Relaxed point defects in ZnSn2O5 (Cmcm)

Each is one defect in a periodic cell, named by the atoms that it adds and removes. Nearby atoms may have rearranged, and its site needn't be the most stable one. Unless it was free, the lattice is the bulk crystal's, which may come from another functional.

One O vacancy (O49Sn20Zn10, charge +1, atomic moments summing to 0.7 μB), loosely relaxed in r2SCAN:
79
Lattice="0 0 -10.2799 0 10.3262 0 9.8414 5.1631 0" pbc="T T T"
O 3.94 3.156 -9.711
O 5.897 8.318 -9.698
Sn 1.98 3.708 -9.579
Sn 5.906 3.728 -9.595
O 1.98 8.302 -9.641
Sn 3.933 8.895 -9.6
Sn 7.86 8.867 -9.575
O 7.86 13.458 -9.617
O 0.002 2.941 -9.516
Sn 0 8.925 -9.521
O 1.946 5.65 -9.119
O 5.895 5.674 -9.121
O 3.931 10.839 -9.122
O 7.901 10.809 -9.114
O 2.017 2.838 -7.692
Zn 2.001 7.036 -7.735
Zn 5.864 7.029 -7.721
O 0.013 7.933 -7.67
O 3.947 8.003 -7.706
O 7.835 7.996 -7.694
Zn 3.969 12.188 -7.718
Zn 7.84 12.201 -7.734
O 5.88 13.16 -7.704
Zn 0.003 2.038 -7.635
O 0.005 0.535 -6.429
O 2.004 5.726 -6.309
O 5.87 5.707 -6.307
O 3.96 10.87 -6.302
O 7.843 10.885 -6.312
O 0.002 3.214 -5.826
Sn 2 3.79 -5.829
Sn 5.905 3.769 -5.826
Sn 0.001 8.916 -5.845
Sn 3.936 8.931 -5.824
Sn 7.841 8.949 -5.835
O 7.867 13.532 -5.758
O 3.949 3.196 -5.723
O 1.974 8.374 -5.736
O 5.89 8.355 -5.738
O 1.958 2.01 -4.556
O 7.879 7.172 -4.572
Sn 1.962 6.61 -4.452
Sn 5.905 6.587 -4.454
Sn 9.839 6.611 -4.532
O 3.935 7.176 -4.462
Sn 7.877 11.772 -4.456
O 5.907 12.34 -4.47
O 9.839 12.349 -4.526
Sn 3.936 11.754 -4.45
O 1.961 4.668 -3.977
O 5.927 4.653 -3.966
O 3.927 9.818 -3.965
O 7.872 9.83 -3.983
O 9.833 15.012 -3.996
O 3.89 2.331 -2.561
Zn 2.032 3.323 -2.605
Zn 5.932 3.272 -2.587
O 1.921 7.497 -2.556
O 5.961 7.493 -2.563
O 9.831 7.554 -2.65
Zn 3.915 8.432 -2.589
Zn 7.811 8.49 -2.609
O 7.909 12.654 -2.555
Zn 9.836 13.642 -2.565
O 5.916 4.603 -1.173
O 3.937 9.767 -1.178
O 1.832 4.59 -1.148
O 8.002 9.748 -1.145
O 9.836 15.038 -1.084
Sn 9.838 6.659 -0.848
Sn 5.896 6.545 -0.704
Sn 1.947 6.553 -0.691
O 3.924 7.11 -0.655
Sn 3.943 11.709 -0.705
Sn 7.891 11.711 -0.686
O 1.95 1.924 -0.568
O 5.917 12.27 -0.644
O 9.837 12.382 -0.588
O 7.887 7.079 -0.545

One Zn vacancy (O50Sn20Zn9, charge -1, atomic moments summing to 0.9 μB), loosely relaxed in r2SCAN:
79
Lattice="0 0 -10.2799 0 10.3262 0 9.8414 5.1631 0" pbc="T T T"
O 3.958 3.214 -9.819
O 5.884 8.38 -9.822
O 0 3.227 -9.741
Sn 1.966 3.73 -9.566
Sn 5.901 3.763 -9.608
O 1.982 8.322 -9.633
Sn 0 8.861 -9.57
Sn 3.941 8.925 -9.609
Sn 7.876 8.896 -9.566
O 7.859 13.486 -9.636
O 9.84 5.614 -9.085
O 1.969 5.69 -9.118
O 5.835 5.707 -9.127
O 4.008 10.868 -9.128
O 7.872 10.855 -9.118
O 2.27 2.962 -7.709
Zn 1.99 7.027 -7.709
Zn 5.883 7.038 -7.71
O 0 7.928 -7.71
O 3.996 8.029 -7.709
O 7.573 8.131 -7.709
Zn 3.96 12.194 -7.709
Zn 7.85 12.194 -7.709
O 5.849 13.192 -7.709
O 9.839 5.613 -6.331
O 1.971 5.689 -6.3
O 5.835 5.708 -6.292
O 4.009 10.868 -6.29
O 7.871 10.855 -6.3
Sn 1.967 3.73 -5.852
Sn 7.876 8.895 -5.852
Sn 5.9 3.764 -5.81
O 1.982 8.321 -5.786
Sn 0 8.86 -5.85
Sn 3.942 8.925 -5.809
O 7.859 13.485 -5.782
O 0 3.225 -5.68
O 3.958 3.214 -5.599
O 5.885 8.38 -5.595
O 1.966 1.963 -4.541
Sn 9.84 6.609 -4.521
O 3.915 7.143 -4.464
O 7.874 7.128 -4.537
O 0 7.16 -4.531
O 5.925 12.307 -4.461
Sn 1.964 6.55 -4.445
Sn 5.901 6.589 -4.432
Sn 7.876 11.714 -4.445
Sn 3.939 11.751 -4.431
O 1.953 4.617 -3.971
O 5.989 4.645 -3.957
O 0 9.815 -3.983
O 3.849 9.807 -3.956
O 7.887 9.78 -3.97
O 0.001 2.289 -2.569
O 3.926 2.337 -2.569
Zn 1.907 3.269 -2.568
Zn 5.917 3.274 -2.569
O 1.906 7.484 -2.569
O 5.91 7.499 -2.569
Zn 3.93 8.435 -2.569
Zn 7.937 8.431 -2.568
Zn 0.002 8.462 -2.568
O 7.935 12.649 -2.569
O 1.957 4.618 -1.166
O 5.989 4.646 -1.181
O 0.001 9.816 -1.156
O 3.85 9.808 -1.182
O 7.885 9.782 -1.167
Sn 1.964 6.551 -0.693
Sn 5.901 6.589 -0.706
O 3.915 7.143 -0.674
Sn 7.876 11.715 -0.693
Sn 3.939 11.751 -0.707
O 5.925 12.307 -0.677
Sn -0.001 1.445 -0.615
O 1.966 1.963 -0.598
O 7.874 7.128 -0.602
O -0.001 7.161 -0.609

One Sn vacancy (O50Sn19Zn10, charge -4), loosely relaxed in r2SCAN:
79
Lattice="0 0 -10.2799 0 10.3262 0 9.8414 5.1631 0" pbc="T T T"
O 4.005 3.218 -9.786
O 5.868 8.401 -9.839
Sn 2 3.712 -9.584
Sn 5.94 3.766 -9.583
O 1.984 8.319 -9.643
Sn 3.926 8.922 -9.615
Sn 7.87 8.861 -9.578
O 7.878 13.495 -9.567
O 0.017 3.175 -9.513
Sn 0.013 8.924 -9.453
O 0.422 0.537 -9.104
O 2.034 5.667 -9.11
O 5.738 5.703 -9.11
O 7.838 10.821 -9.118
O 4.096 10.865 -9.134
O 2.228 2.834 -7.728
Zn 1.938 7.009 -7.675
Zn 5.853 7.034 -7.684
O 0.02 7.869 -7.687
O 4.008 8.049 -7.726
O 7.614 8.008 -7.731
Zn 4.01 12.211 -7.71
Zn 7.914 12.164 -7.677
O 5.866 13.198 -7.699
Zn 9.823 6.943 -7.582
O 9.115 5.364 -6.838
O 0.011 3.39 -6.37
O 2.203 5.658 -6.303
O 5.795 5.729 -6.265
O 7.646 10.794 -6.319
O 3.918 10.894 -6.292
O 1.996 8.35 -5.855
Sn 1.925 3.701 -5.809
Sn 5.913 3.793 -5.789
Sn 7.931 8.839 -5.82
Sn 3.934 8.955 -5.803
O 7.816 13.439 -5.759
Sn 9.789 14.223 -5.779
O 3.982 3.258 -5.656
O 5.865 8.421 -5.662
O 9.835 12.237 -4.771
O 1.965 2.098 -4.508
Sn 1.937 6.601 -4.494
O 7.866 7.258 -4.504
Sn 7.882 11.732 -4.499
Sn 5.969 6.643 -4.421
O 3.925 7.181 -4.404
Sn 3.865 11.807 -4.425
O 5.897 12.308 -4.405
O 1.741 4.689 -3.982
O 0.163 9.785 -3.997
O 8.113 9.836 -3.994
O 5.977 4.681 -3.933
O 3.917 9.847 -3.948
Zn 1.728 3.226 -2.677
Zn 8.104 8.389 -2.703
Zn 5.929 3.265 -2.576
O 1.87 7.465 -2.566
Zn 3.901 8.428 -2.587
O 7.986 12.615 -2.57
Zn 9.81 13.761 -2.595
O 3.975 2.359 -2.534
O 5.923 7.505 -2.516
O 9.819 7.616 -2.27
O 1.959 4.595 -1.183
O 6.025 4.637 -1.162
O 7.898 9.725 -1.182
O 3.817 9.81 -1.187
O 9.703 14.91 -1.049
Sn 1.941 6.538 -0.696
Sn 5.91 6.59 -0.687
O 3.904 7.134 -0.685
Sn 7.921 11.681 -0.697
Sn 3.97 11.761 -0.708
O 5.973 12.3 -0.666
Sn 0.04 1.39 -0.625
O 2.026 1.969 -0.555
O 0.002 7.088 -0.456
O 7.88 6.995 -0.328

One Sn vacancy (O50Sn19Zn10, charge -3, atomic moments summing to 0.9 μB), loosely relaxed in r2SCAN:
79
Lattice="0 0 -10.2799 0 10.3262 0 9.8414 5.1631 0" pbc="T T T"
O 3.993 3.207 -9.796
O 5.853 8.372 -9.822
Sn 1.998 3.701 -9.587
Sn 5.927 3.759 -9.605
O 1.993 8.295 -9.638
Sn 3.928 8.924 -9.617
Sn 7.853 8.857 -9.573
O 7.868 13.473 -9.589
O 0.008 3.149 -9.47
Sn 0.011 8.843 -9.528
O 2.046 5.659 -9.132
O 5.703 5.694 -9.128
O 7.822 10.819 -9.124
O 4.112 10.859 -9.13
O 0.128 0.458 -8.995
O 2.191 2.81 -7.726
Zn 2.015 7.004 -7.697
Zn 5.85 7.038 -7.709
O 0.019 7.934 -7.676
O 3.991 8.049 -7.722
O 7.625 8.002 -7.725
Zn 4.006 12.208 -7.712
Zn 7.845 12.166 -7.694
O 5.861 13.208 -7.711
Zn 0.064 1.936 -7.642
O 9.466 5.595 -6.534
O 0.011 3.518 -6.386
O 2.251 5.677 -6.304
O 5.845 5.736 -6.283
O 7.605 10.825 -6.312
O 3.922 10.902 -6.289
Sn 1.928 3.725 -5.813
Sn 5.899 3.8 -5.793
O 2.02 8.341 -5.828
Sn 7.929 8.868 -5.824
Sn 3.953 8.968 -5.796
O 7.829 13.485 -5.787
Sn 9.839 14.102 -5.796
O 3.973 3.255 -5.676
O 5.87 8.42 -5.665
O 9.839 12.215 -4.777
O 1.944 2.113 -4.527
Sn 1.964 6.6 -4.487
O 7.898 7.256 -4.548
Sn 7.869 11.739 -4.494
Sn 5.994 6.651 -4.433
O 3.946 7.194 -4.352
Sn 3.844 11.818 -4.427
O 5.891 12.344 -4.386
O 1.755 4.696 -3.983
O 0.146 9.769 -4.041
O 8.089 9.84 -3.987
O 5.959 4.694 -3.943
O 3.916 9.862 -3.945
Zn 1.677 3.218 -2.714
Zn 8.09 8.365 -2.709
Zn 5.874 3.271 -2.591
O 1.797 7.464 -2.576
Zn 3.952 8.438 -2.588
O 8.016 12.613 -2.576
Zn 9.809 13.726 -2.616
O 3.902 2.357 -2.526
O 6.011 7.514 -2.523
O 9.81 7.592 -2.234
O 1.935 4.552 -1.189
O 6.04 4.628 -1.179
O 7.901 9.706 -1.176
O 3.821 9.803 -1.186
O 9.807 14.907 -1.076
O 3.902 7.133 -0.77
Sn 1.949 6.507 -0.729
Sn 5.908 6.58 -0.705
Sn 7.9 11.661 -0.716
Sn 3.949 11.752 -0.708
O 5.956 12.296 -0.708
Sn 0.007 1.372 -0.582
O 0 7.054 -0.451
O 1.99 1.872 -0.401
O 7.865 6.987 -0.31

One interstitial O atom (O51Sn20Zn10, charge -2), relaxed in r2SCAN:
81
Lattice="0 0 -10.2799 0 10.3262 0 9.8414 5.1631 0" pbc="T T T"
O 7.906 13.628 -9.933
O 1.963 8.378 -9.813
O 9.832 8.375 -9.801
Sn 0.019 8.94 -9.738
O 3.945 3.209 -9.642
Sn 1.986 3.737 -9.585
Sn 5.927 3.745 -9.556
O 5.944 8.356 -9.616
Sn 3.931 8.859 -9.601
Sn 7.886 8.999 -9.63
O 9.772 5.717 -9.215
O 7.99 10.939 -9.16
O 1.859 5.681 -9.098
O 6.081 5.713 -9.12
O 3.895 10.793 -9.125
O 9.821 13.218 -7.856
Zn 9.69 7.054 -7.798
O 1.787 2.759 -7.724
Zn 5.867 7.08 -7.709
O 3.851 7.897 -7.747
O 7.968 8.156 -7.734
Zn 8.009 12.21 -7.68
O 6.318 13.302 -7.713
Zn 1.863 6.952 -7.63
Zn 3.005 11.494 -7.584
O 1.97 9.981 -6.946
O 5.957 5.686 -6.352
O 4.41 10.83 -6.362
O 1.851 5.546 -6.281
O 9.271 5.914 -6.308
O 8.162 10.904 -6.262
Sn 0.211 9.239 -6.127
Sn 3.638 8.963 -5.965
Sn 6.05 3.749 -5.854
O 5.879 8.323 -5.883
O 4.023 3.194 -5.803
Sn 2.018 3.656 -5.81
Sn 7.826 8.984 -5.799
O 1.737 7.966 -5.656
O 8.139 13.549 -5.626
O 9.811 8.469 -5.511
O 2.014 1.856 -4.778
O 3.895 7.145 -4.696
Sn 4.055 11.748 -4.574
O 6.003 12.383 -4.575
Sn 5.842 6.623 -4.534
Sn 9.801 6.649 -4.451
Sn 1.968 6.428 -4.366
Sn 7.982 11.813 -4.41
O 7.805 7.253 -4.299
O 0.247 9.847 -4.134
O 3.697 9.82 -4.084
O 5.959 4.693 -4.004
O 7.512 9.893 -3.985
O 2.264 4.51 -3.943
O 0.048 6.769 -3.823
Zn 0.144 8.475 -2.709
Zn 3.917 8.534 -2.664
O 3.976 2.248 -2.604
O 0.233 2.328 -2.606
Zn 5.882 3.342 -2.611
O 5.712 7.494 -2.572
Zn 7.572 8.533 -2.603
O 7.713 12.751 -2.555
Zn 2.092 3.235 -2.525
O 2.218 7.449 -2.531
O 0.079 9.845 -1.313
O 2.02 4.623 -1.154
O 5.766 4.624 -1.158
O 4.063 9.777 -1.18
O 7.82 9.858 -1.206
Sn 0.005 1.456 -0.776
O 7.857 7.206 -0.803
Sn 1.994 6.568 -0.686
Sn 5.904 6.558 -0.694
O 0.035 7.163 -0.746
Sn 3.975 11.727 -0.657
Sn 7.884 11.819 -0.749
O 2.008 1.954 -0.557
O 5.901 12.277 -0.491
O 3.964 7.044 -0.391

One interstitial O atom (O51Sn20Zn10, charge -1, atomic moments summing to 0.9 μB), loosely relaxed in r2SCAN:
81
Lattice="0 0 -10.2799 0 10.3262 0 9.8414 5.1631 0" pbc="T T T"
O 7.91 13.611 -9.905
O 1.965 8.381 -9.794
O 9.829 8.372 -9.786
Sn 0.017 8.942 -9.746
O 3.938 3.206 -9.625
Sn 5.923 3.745 -9.554
Sn 1.983 3.75 -9.601
O 5.947 8.354 -9.608
Sn 3.944 8.859 -9.616
Sn 7.884 9.005 -9.626
O 9.806 5.715 -9.21
O 8.005 10.943 -9.151
O 1.852 5.687 -9.104
O 6.074 5.707 -9.116
O 3.901 10.795 -9.133
Zn 9.678 7.059 -7.809
O 0.012 8.109 -7.821
O 1.783 2.758 -7.733
Zn 5.898 7.072 -7.71
O 3.848 7.917 -7.742
O 7.956 8.144 -7.727
Zn 8.017 12.225 -7.679
O 6.309 13.285 -7.712
Zn 1.874 6.95 -7.645
Zn 3.047 11.582 -7.642
O 2.077 10.037 -6.914
O 4.315 10.827 -6.39
O 1.835 5.564 -6.28
O 5.978 5.686 -6.341
O 9.336 5.892 -6.315
O 8.138 10.907 -6.265
Sn 0.146 9.199 -6.044
Sn 6.017 3.739 -5.865
O 5.873 8.325 -5.876
Sn 3.742 8.881 -5.921
O 3.996 3.165 -5.831
Sn 2 3.662 -5.816
Sn 7.83 8.982 -5.802
O 1.776 8.019 -5.69
O 8.107 13.539 -5.607
O 9.805 8.452 -5.532
O 2.002 1.842 -4.803
O 3.904 7.114 -4.69
O 5.97 12.337 -4.618
Sn 5.862 6.591 -4.512
Sn 4.012 11.765 -4.537
Sn 1.96 6.44 -4.375
Sn 9.8 6.652 -4.444
Sn 7.96 11.796 -4.404
O 7.81 7.239 -4.31
O 3.751 9.811 -4.093
O 0.249 9.851 -4.103
O 2.241 4.515 -3.959
O 5.924 4.655 -4.009
O 7.532 9.873 -3.984
O 0.044 6.825 -3.877
Zn 0.133 8.462 -2.687
O 0.217 2.34 -2.608
O 3.956 2.263 -2.606
Zn 5.882 3.329 -2.599
O 5.716 7.483 -2.575
Zn 3.922 8.525 -2.646
Zn 7.592 8.517 -2.596
O 7.698 12.731 -2.561
Zn 2.058 3.256 -2.525
O 2.22 7.456 -2.543
O 0.068 9.851 -1.31
O 2.02 4.64 -1.164
O 5.774 4.618 -1.156
O 4.055 9.792 -1.185
O 7.816 9.857 -1.201
Sn 0.004 1.46 -0.775
O 0.035 7.171 -0.757
O 7.86 7.203 -0.802
Sn 5.912 6.549 -0.69
Sn 1.997 6.58 -0.688
Sn 3.97 11.739 -0.661
Sn 7.881 11.815 -0.742
O 2.005 1.971 -0.574
O 5.896 12.285 -0.498
O 3.969 7.058 -0.403

One interstitial Sn atom (O50Sn21Zn10, charge +4), loosely relaxed in r2SCAN:
81
Lattice="0 0 -10.2799 0 10.3262 0 9.8414 5.1631 0" pbc="T T T"
O 9.82 8.465 -9.911
O 7.872 13.629 -9.907
Sn 7.883 9.012 -9.663
Sn 9.816 14.177 -9.65
Sn 1.918 3.732 -9.581
Sn 5.937 3.751 -9.603
O 5.935 8.366 -9.588
Sn 3.931 8.921 -9.557
O 1.928 8.37 -9.526
O 9.677 5.783 -9.165
O 3.974 10.914 -9.21
O 7.953 10.947 -9.171
O 2.114 5.753 -9.014
O 5.753 5.762 -9.019
O 3.931 3.775 -8.919
Sn 3.932 5.646 -7.893
O 3.968 7.769 -7.755
O 1.724 2.845 -7.735
Zn 9.815 6.999 -7.687
Zn 1.512 7.171 -7.726
Zn 6.337 7.174 -7.711
O 8.045 8.12 -7.736
Zn 4.051 12.175 -7.742
Zn 7.864 12.161 -7.694
O 6.092 13.156 -7.737
O 9.63 13.267 -7.737
O 2.367 5.589 -6.491
O 5.494 5.593 -6.489
O 3.994 10.752 -6.422
O 9.667 5.714 -6.273
O 7.946 10.886 -6.271
O 3.936 3.079 -5.957
O 1.92 8.246 -5.946
O 5.95 8.234 -5.894
Sn 3.934 8.842 -5.898
Sn 1.944 3.641 -5.848
Sn 5.91 3.662 -5.826
Sn 7.896 8.96 -5.779
Sn 9.8 14.114 -5.791
O 9.819 8.386 -5.591
O 7.866 13.552 -5.594
O 3.921 7.135 -4.663
O 1.982 1.924 -4.637
Sn 1.985 6.575 -4.483
O 0.036 7.117 -4.545
Sn 3.927 11.674 -4.547
O 5.868 12.303 -4.529
Sn 5.87 6.6 -4.445
Sn 9.833 6.582 -4.415
O 7.831 7.139 -4.449
Sn 7.868 11.757 -4.409
O 1.996 4.641 -4.072
O 5.86 4.665 -4.056
O 3.902 9.748 -4.063
O 0.139 9.802 -3.956
O 7.738 9.817 -3.945
O 3.878 2.297 -2.653
Zn 3.905 8.431 -2.664
O 0.094 2.4 -2.578
Zn 2.007 3.376 -2.584
Zn 5.872 3.367 -2.585
O 2.06 7.463 -2.602
O 5.722 7.478 -2.591
Zn 0.035 8.485 -2.55
Zn 7.913 8.485 -2.558
O 7.833 12.74 -2.578
O 3.888 9.659 -1.191
O 0.201 9.882 -1.2
O 7.703 9.888 -1.216
O 2.095 4.674 -1.106
O 5.768 4.694 -1.122
Sn 3.922 11.588 -0.884
Sn 0.014 1.486 -0.73
Sn 1.982 6.628 -0.713
Sn 5.874 6.648 -0.726
O 0.036 7.196 -0.666
O 7.834 7.202 -0.735
Sn 7.854 11.819 -0.739
O 5.764 12.405 -0.586
O 2.089 2.042 -0.506
O 3.921 7.109 -0.388

One interstitial Sn atom (O50Sn21Zn10, charge +2), loosely relaxed in r2SCAN:
81
Lattice="0 0 -10.2799 0 10.3262 0 9.8414 5.1631 0" pbc="T T T"
O 9.828 8.392 -9.881
O 7.891 13.552 -9.878
Sn 7.9 8.975 -9.678
Sn 9.819 14.137 -9.68
Sn 1.946 3.693 -9.644
Sn 5.93 3.689 -9.643
O 1.908 8.307 -9.587
O 5.969 8.304 -9.576
Sn 3.938 8.849 -9.555
O 3.938 3.123 -9.547
O 9.712 5.741 -9.186
O 8.01 10.905 -9.184
O 1.902 5.676 -9.092
O 5.975 5.671 -9.091
O 3.934 10.791 -9.104
Sn 3.937 5.636 -7.766
Zn 0.042 1.842 -7.745
O 1.819 2.841 -7.737
Zn 1.4 7.038 -7.735
Zn 6.484 7.035 -7.736
O 3.93 7.81 -7.737
O 8.102 8.119 -7.737
Zn 3.934 12.195 -7.742
Zn 7.838 12.168 -7.744
O 6.056 13.163 -7.738
O 9.623 13.283 -7.737
O 1.949 5.685 -6.382
O 5.937 5.681 -6.385
O 3.934 10.799 -6.377
O 9.701 5.754 -6.295
O 8.025 10.915 -6.295
O 3.937 3.135 -5.934
O 1.907 8.311 -5.896
O 5.969 8.307 -5.906
Sn 3.939 8.858 -5.923
Sn 1.947 3.699 -5.835
Sn 5.928 3.696 -5.838
Sn 7.9 8.984 -5.802
Sn 9.819 14.149 -5.801
O 9.828 8.409 -5.584
O 7.891 13.568 -5.589
O 3.94 7.066 -4.815
O 1.996 1.959 -4.597
O 5.879 12.283 -4.605
Sn 1.987 6.584 -4.465
Sn 5.891 6.58 -4.47
Sn 3.937 11.672 -4.506
Sn 9.839 6.617 -4.431
O 0.035 7.179 -4.403
O 7.839 7.179 -4.41
Sn 7.878 11.777 -4.431
O 3.944 9.726 -4.063
O 2.079 4.639 -4.028
O 5.794 4.635 -4.029
O 0.117 9.844 -3.964
O 7.748 9.843 -3.965
O 3.935 2.247 -2.599
O 0.083 2.401 -2.598
Zn 2.052 3.306 -2.601
Zn 5.817 3.302 -2.602
O 2.189 7.444 -2.591
O 5.701 7.44 -2.592
Zn 3.948 8.488 -2.611
Zn 7.903 8.457 -2.603
O 7.782 12.727 -2.599
Zn 9.803 13.622 -2.603
O 2.086 4.634 -1.168
O 5.793 4.629 -1.169
O 0.105 9.836 -1.238
O 7.763 9.834 -1.236
O 3.943 9.706 -1.138
Sn 9.839 6.608 -0.77
O 0.03 7.171 -0.792
O 7.844 7.173 -0.785
Sn 7.876 11.769 -0.77
Sn 1.982 6.58 -0.722
Sn 5.896 6.574 -0.721
Sn 3.937 11.657 -0.698
O 1.996 1.949 -0.6
O 5.878 12.273 -0.596
O 3.941 7.022 -0.326

One interstitial Sn atom (O50Sn21Zn10, charge +3, atomic moments summing to 0.8 μB), loosely relaxed in r2SCAN:
81
Lattice="0 0 -10.2799 0 10.3262 0 9.8414 5.1631 0" pbc="T T T"
O 9.818 8.464 -9.916
O 7.873 13.628 -9.913
Sn 7.885 9.012 -9.663
Sn 9.813 14.172 -9.65
Sn 1.918 3.726 -9.582
Sn 5.935 3.743 -9.608
O 5.941 8.365 -9.586
O 1.923 8.37 -9.525
Sn 3.931 8.924 -9.548
O 9.674 5.781 -9.168
O 3.971 10.922 -9.21
O 7.963 10.947 -9.171
O 2.073 5.744 -9.02
O 5.786 5.751 -9.025
O 3.931 3.744 -8.949
Sn 3.932 5.637 -7.878
O 3.968 7.786 -7.751
O 1.719 2.84 -7.731
Zn 9.814 6.999 -7.691
Zn 1.512 7.17 -7.725
Zn 6.333 7.177 -7.716
O 8.05 8.121 -7.735
Zn 4.053 12.189 -7.745
Zn 7.865 12.164 -7.694
O 6.094 13.151 -7.734
O 9.626 13.269 -7.735
O 2.318 5.605 -6.467
O 5.548 5.613 -6.464
O 3.993 10.771 -6.421
O 9.657 5.719 -6.272
O 7.949 10.888 -6.271
O 3.937 3.096 -5.95
O 1.917 8.264 -5.946
O 5.952 8.253 -5.894
Sn 3.932 8.854 -5.905
Sn 1.939 3.65 -5.847
Sn 5.918 3.672 -5.824
Sn 7.894 8.962 -5.779
Sn 9.803 14.118 -5.791
O 9.815 8.392 -5.583
O 7.872 13.554 -5.591
O 3.921 7.142 -4.665
O 1.978 1.92 -4.647
Sn 1.985 6.568 -4.483
Sn 5.87 6.593 -4.454
O 0.035 7.123 -4.53
Sn 3.927 11.682 -4.549
O 5.872 12.301 -4.536
Sn 9.831 6.586 -4.415
O 7.83 7.144 -4.44
Sn 7.87 11.761 -4.41
O 2.004 4.631 -4.056
O 3.903 9.755 -4.064
O 5.858 4.658 -4.041
O 0.137 9.806 -3.953
O 7.745 9.82 -3.942
O 3.88 2.295 -2.655
Zn 3.906 8.432 -2.668
O 0.096 2.399 -2.582
Zn 2.008 3.362 -2.577
Zn 5.867 3.355 -2.583
O 2.065 7.462 -2.599
O 5.727 7.48 -2.592
Zn 0.039 8.476 -2.552
Zn 7.896 8.475 -2.56
O 7.833 12.74 -2.581
O 3.893 9.656 -1.189
O 0.196 9.878 -1.202
O 7.701 9.884 -1.218
O 2.104 4.665 -1.111
O 5.759 4.686 -1.13
Sn 3.923 11.589 -0.88
Sn 0.012 1.485 -0.735
Sn 1.982 6.619 -0.709
Sn 5.875 6.639 -0.722
O 0.033 7.193 -0.683
O 7.837 7.199 -0.749
Sn 7.855 11.816 -0.742
O 5.777 12.391 -0.6
O 2.077 2.031 -0.517
O 3.922 7.103 -0.375

O in place of one Zn atom (O51Sn20Zn9, charge -2), loosely relaxed in r2SCAN:
80
Lattice="0 0 -10.2799 0 10.3262 0 9.8414 5.1631 0" pbc="T T T"
O 3.939 3.323 -10.107
O 1.979 8.414 -9.879
O 0.037 3.256 -9.731
Sn 1.985 3.826 -9.7
O 5.833 8.356 -9.714
Sn 5.864 3.733 -9.592
Sn 3.908 8.958 -9.639
Sn 9.834 14.104 -9.634
Sn 7.885 8.871 -9.517
O 7.859 13.483 -9.505
O 1.988 5.789 -9.237
O 3.839 10.906 -9.163
O 0.054 0.482 -9.072
O 5.682 5.681 -9.132
O 7.937 10.83 -9.067
O 2.588 3.383 -7.851
Zn 1.985 6.971 -7.728
Zn 5.826 7.027 -7.725
O 0.168 8.032 -7.738
O 3.848 8.037 -7.73
O 7.602 8.061 -7.689
Zn 3.689 12.089 -7.66
Zn 7.845 12.222 -7.703
O 5.72 13.138 -7.746
O 1.444 1.587 -6.866
O 1.84 5.662 -6.322
O 5.676 5.655 -6.332
O 4.083 10.818 -6.268
O 7.93 10.811 -6.323
O 0.455 0.683 -6.197
O 7.865 13.539 -6.009
Sn 1.891 3.635 -5.94
Sn 5.824 3.702 -5.884
Sn 0.025 8.938 -5.902
Sn 7.845 8.849 -5.845
Sn 3.912 8.894 -5.794
O 1.967 8.336 -5.657
O 5.834 8.3 -5.69
O 3.863 3.133 -5.558
O 9.803 8.49 -5.41
O 7.843 7.002 -4.764
O 5.947 12.283 -4.645
O 9.779 12.336 -4.575
Sn 1.915 6.512 -4.475
Sn 5.885 6.528 -4.472
Sn 7.859 11.685 -4.487
O 3.903 7.107 -4.4
Sn 3.94 11.726 -4.41
Sn 9.809 6.644 -4.34
O 1.955 1.888 -4.105
O 9.567 14.981 -4.097
O 2.019 4.584 -4.032
O 5.995 4.586 -4.023
O 7.685 9.756 -3.981
O 3.897 9.779 -3.945
O 4.169 2.324 -2.587
Zn 1.957 3.279 -2.595
Zn 5.985 3.303 -2.574
O 6.039 7.427 -2.589
O 1.816 7.524 -2.642
Zn 3.921 8.408 -2.579
O 7.846 12.587 -2.578
Zn 9.744 13.658 -2.64
O 9.577 7.468 -2.482
Zn 7.825 8.486 -2.531
O 1.839 4.702 -1.28
O 6.144 4.629 -1.161
O 3.996 9.832 -1.213
O 9.738 14.992 -1.237
O 7.814 9.771 -1.108
O 1.947 2.013 -0.795
Sn 1.927 6.638 -0.786
O 3.93 7.154 -0.838
Sn 5.902 6.565 -0.69
Sn 3.943 11.778 -0.747
Sn 9.815 6.587 -0.566
Sn 7.869 11.706 -0.639
O 9.789 12.34 -0.605
O 5.941 12.256 -0.508
O 7.836 7.101 -0.389
